Relaxed structures from a DFT study of ring-C6 adsorbed on Co/Si-terminated CoSi(100)

They can include metastable forms and reference structures, such as a clean host or a free molecule. Learned potentials proposed many of the starting structures, and made any amorphous part.

A slab (C6Co48Si48), relaxed in rev-vdW-DF2 with the first 48 atoms held:
102
Lattice="12.4992 0 0 -3.1248 9.3744 0 0 0 22.5" pbc="T T F"
Co 0 2.219 6
Co 6.25 2.219 6
Co 3.125 5.344 6
Co 9.374 5.344 6
Co 0 8.469 6
Co 6.25 8.469 6
Si 0.983 0 6.055
Si 7.232 0 6.055
Si 4.107 3.125 6.055
Si 10.357 3.125 6.055
Si 0.983 6.25 6.055
Si 7.232 6.25 6.055
Si 4.687 0.58 6.874
Si 10.937 0.58 6.874
Co 2.468 1.562 6.929
Co 8.718 1.562 6.929
Si 1.562 3.704 6.874
Si 7.812 3.704 6.874
Co -0.657 4.687 6.929
Co 5.593 4.687 6.929
Si -1.562 6.829 6.874
Si 4.687 6.829 6.874
Co 2.468 7.812 6.929
Co 8.718 7.812 6.929
Co 4.687 2.468 8.21
Co 10.937 2.468 8.21
Co 1.562 5.593 8.21
Co 7.812 5.593 8.21
Co -1.562 8.718 8.21
Co 4.687 8.718 8.21
Si 0.58 1.562 8.264
Si 6.829 1.562 8.264
Si 3.704 4.687 8.264
Si 9.954 4.687 8.264
Si 0.58 7.812 8.264
Si 6.829 7.812 8.264
Co 5.344 0 9.139
Co 11.594 0 9.139
Si 3.125 0.983 9.084
Si 9.374 0.983 9.084
Co 2.219 3.125 9.139
Co 8.469 3.125 9.139
Si 0 4.107 9.084
Si 6.25 4.107 9.084
Co -0.906 6.25 9.139
Co 5.344 6.25 9.139
Si 3.125 7.232 9.084
Si 9.374 7.232 9.084
Co 0.003 2.218 10.427
Co 6.276 2.23 10.417
Co 3.146 5.346 10.427
Co 9.376 5.361 10.378
Co -0.003 8.463 10.413
Co 6.27 8.47 10.414
Si 7.245 0.001 10.469
Si 4.114 3.146 10.485
Si 10.354 3.166 10.525
Si 7.235 6.25 10.542
Si 0.977 6.254 10.484
Si -2.155 9.363 10.499
Si 4.687 0.555 11.274
Si 10.934 0.593 11.287
Co 2.478 1.535 11.293
Co 8.732 1.566 11.297
Si 1.577 3.696 11.287
Si 7.85 3.705 11.31
Co -0.621 4.663 11.307
Si -1.608 6.769 11.338
Si 4.698 6.819 11.303
Co 2.484 7.799 11.282
Co 5.614 4.672 11.399
Co 8.702 7.777 11.406
Co 4.68 2.421 12.56
Co 10.998 2.534 12.642
Co 7.887 5.529 12.644
Co 1.618 5.626 12.58
Co 4.727 8.714 12.577
Co -1.487 8.752 12.598
Si 6.891 1.479 12.797
Si 0.638 7.826 12.812
Si 0.641 1.587 12.855
Si 3.726 4.732 12.855
Si 6.832 7.912 13.027
Co 11.602 0.048 13.357
Co 2.257 3.084 13.385
Co -0.823 6.225 13.382
Co 2.207 9.34 13.403
Si 3.197 0.932 13.466
Si 9.464 0.961 13.472
Co 8.434 3.029 13.52
Si 6.159 3.735 13.51
Si 0.182 4.077 13.484
Si 10.279 4.52 13.543
Si 3.138 7.255 13.481
Co 5.205 6.327 13.578
Si 9.606 7.308 13.589
C 8.418 6.195 14.509
C 7.015 6.485 14.464
C 8.824 4.817 14.772
C 6.104 5.498 14.952
C 7.819 3.868 15.068
C 6.452 4.182 15.304

A slab (C6Co48Si48), relaxed in rev-vdW-DF2 with the first 48 atoms held:
102
Lattice="12.4992 0 0 -3.1248 9.3744 0 0 0 22.5" pbc="T T F"
Co 0 2.219 6
Co 6.25 2.219 6
Co 3.125 5.344 6
Co 9.374 5.344 6
Co 0 8.469 6
Co 6.25 8.469 6
Si 0.983 0 6.055
Si 7.232 0 6.055
Si 4.107 3.125 6.055
Si 10.357 3.125 6.055
Si 0.983 6.25 6.055
Si 7.232 6.25 6.055
Si 4.687 0.58 6.874
Si 10.937 0.58 6.874
Co 2.468 1.562 6.929
Co 8.718 1.562 6.929
Si 1.562 3.704 6.874
Si 7.812 3.704 6.874
Co -0.657 4.687 6.929
Co 5.593 4.687 6.929
Si -1.562 6.829 6.874
Si 4.687 6.829 6.874
Co 2.468 7.812 6.929
Co 8.718 7.812 6.929
Co 4.687 2.468 8.21
Co 10.937 2.468 8.21
Co 1.562 5.593 8.21
Co 7.812 5.593 8.21
Co -1.562 8.718 8.21
Co 4.687 8.718 8.21
Si 0.58 1.562 8.264
Si 6.829 1.562 8.264
Si 3.704 4.687 8.264
Si 9.954 4.687 8.264
Si 0.58 7.812 8.264
Si 6.829 7.812 8.264
Co 5.344 0 9.139
Co 11.594 0 9.139
Si 3.125 0.983 9.084
Si 9.374 0.983 9.084
Co 2.219 3.125 9.139
Co 8.469 3.125 9.139
Si 0 4.107 9.084
Si 6.25 4.107 9.084
Co -0.906 6.25 9.139
Co 5.344 6.25 9.139
Si 3.125 7.232 9.084
Si 9.374 7.232 9.084
Co 0.02 2.206 10.427
Co 6.274 2.219 10.42
Co 9.38 5.336 10.417
Co 3.13 5.353 10.415
Co 6.258 8.438 10.424
Co 0.016 8.502 10.43
Si 0.984 0.019 10.498
Si 4.11 3.13 10.49
Si 10.367 3.12 10.48
Si 7.226 6.238 10.509
Si 0.981 6.281 10.468
Si 4.117 9.358 10.49
Si 10.951 0.542 11.299
Si 4.703 0.59 11.315
Co 8.775 1.506 11.273
Si 1.527 3.712 11.316
Si 7.841 3.689 11.28
Co -0.657 4.681 11.28
Si -1.569 6.821 11.283
Si 4.692 6.801 11.334
Co 2.465 7.847 11.322
Co 8.717 7.774 11.318
Co 2.47 1.582 11.447
Co 5.629 4.661 11.357
Co 4.758 2.467 12.604
Co 10.995 2.479 12.589
Co 7.861 5.601 12.645
Co 1.565 5.678 12.57
Co -1.578 8.691 12.596
Co 4.719 8.668 12.622
Si 3.647 4.701 12.659
Si 6.989 1.509 12.781
Si 10.011 4.694 12.844
Si 0.573 1.558 12.856
Si 6.806 7.701 12.901
Si 0.652 7.804 12.879
Co 8.587 3.03 13.336
Co -0.928 6.24 13.404
Co 8.437 9.291 13.41
Co 5.367 0.14 13.508
Si 3.062 0.661 13.505
Si 9.485 0.887 13.451
Si 0.001 4.156 13.464
Si 9.436 7.169 13.479
Si 3.115 7.267 13.534
Co 2.06 3.268 13.58
Si 6.592 3.999 13.555
Co 5.132 6.055 13.636
C 5.23 3.211 14.507
C 4.802 1.851 14.616
C 4.355 4.443 14.641
C 3.391 1.663 15.005
C 3.108 4.017 15.177
C 2.687 2.795 15.42

A slab (C6Co48Si48), relaxed in rev-vdW-DF2 with the first 48 atoms held:
102
Lattice="12.4992 0 0 -3.1248 9.3744 0 0 0 22.5" pbc="T T F"
Co 0 2.219 6
Co 6.25 2.219 6
Co 3.125 5.344 6
Co 9.374 5.344 6
Co 0 8.469 6
Co 6.25 8.469 6
Si 0.983 0 6.055
Si 7.232 0 6.055
Si 4.107 3.125 6.055
Si 10.357 3.125 6.055
Si 0.983 6.25 6.055
Si 7.232 6.25 6.055
Si 4.687 0.58 6.874
Si 10.937 0.58 6.874
Co 2.468 1.562 6.929
Co 8.718 1.562 6.929
Si 1.562 3.704 6.874
Si 7.812 3.704 6.874
Co -0.657 4.687 6.929
Co 5.593 4.687 6.929
Si -1.562 6.829 6.874
Si 4.687 6.829 6.874
Co 2.468 7.812 6.929
Co 8.718 7.812 6.929
Co 4.687 2.468 8.21
Co 10.937 2.468 8.21
Co 1.562 5.593 8.21
Co 7.812 5.593 8.21
Co -1.562 8.718 8.21
Co 4.687 8.718 8.21
Si 0.58 1.562 8.264
Si 6.829 1.562 8.264
Si 3.704 4.687 8.264
Si 9.954 4.687 8.264
Si 0.58 7.812 8.264
Si 6.829 7.812 8.264
Co 5.344 0 9.139
Co 11.594 0 9.139
Si 3.125 0.983 9.084
Si 9.374 0.983 9.084
Co 2.219 3.125 9.139
Co 8.469 3.125 9.139
Si 0 4.107 9.084
Si 6.25 4.107 9.084
Co -0.906 6.25 9.139
Co 5.344 6.25 9.139
Si 3.125 7.232 9.084
Si 9.374 7.232 9.084
Co -0.031 2.226 10.366
Co 6.259 2.208 10.438
Co 3.145 5.339 10.428
Co 9.375 5.35 10.445
Co 0.012 8.458 10.44
Co 6.238 8.472 10.383
Si 4.117 3.126 10.491
Si 10.333 3.126 10.498
Si 0.988 6.255 10.499
Si 7.223 6.288 10.541
Si -2.144 9.314 10.511
Si 4.117 9.372 10.533
Si 4.711 0.561 11.302
Si 10.857 0.566 11.266
Co 2.515 1.525 11.283
Co 8.741 1.558 11.347
Si 1.589 3.723 11.266
Si 7.786 3.737 11.294
Co -0.641 4.649 11.284
Co 5.59 4.669 11.318
Si -1.555 6.824 11.303
Si 4.714 6.823 11.32
Co 2.516 7.784 11.313
Co 8.719 7.801 11.402
Si 0.633 1.715 12.431
Co 4.681 2.48 12.636
Co 1.604 5.552 12.611
Co 7.821 5.661 12.684
Co -1.43 8.714 12.727
Co 4.793 8.712 12.698
Co 10.946 2.501 12.768
Si 9.989 4.644 12.847
Si 6.804 1.591 12.859
Si 3.656 4.562 12.9
Si 0.68 7.756 12.867
Co 11.777 0.169 13.284
Co 8.355 3.177 13.413
Co 5.238 6.144 13.431
Co -0.855 6.176 13.364
Si 6.843 7.738 13.406
Co 2.24 9.309 13.405
Si 3.277 0.879 13.487
Si 0.028 4.114 13.494
Si 6.272 4.09 13.483
Si 9.549 6.931 13.544
Si 3.196 7.174 13.477
Si 9.104 1.082 13.642
Co 2.005 2.878 13.64
C 0.559 1.395 14.475
C 11.59 1.711 14.505
C -2.264 9.317 14.462
C 10.569 0.694 14.797
C 9.203 8.319 14.78
C 7.801 8.666 14.867
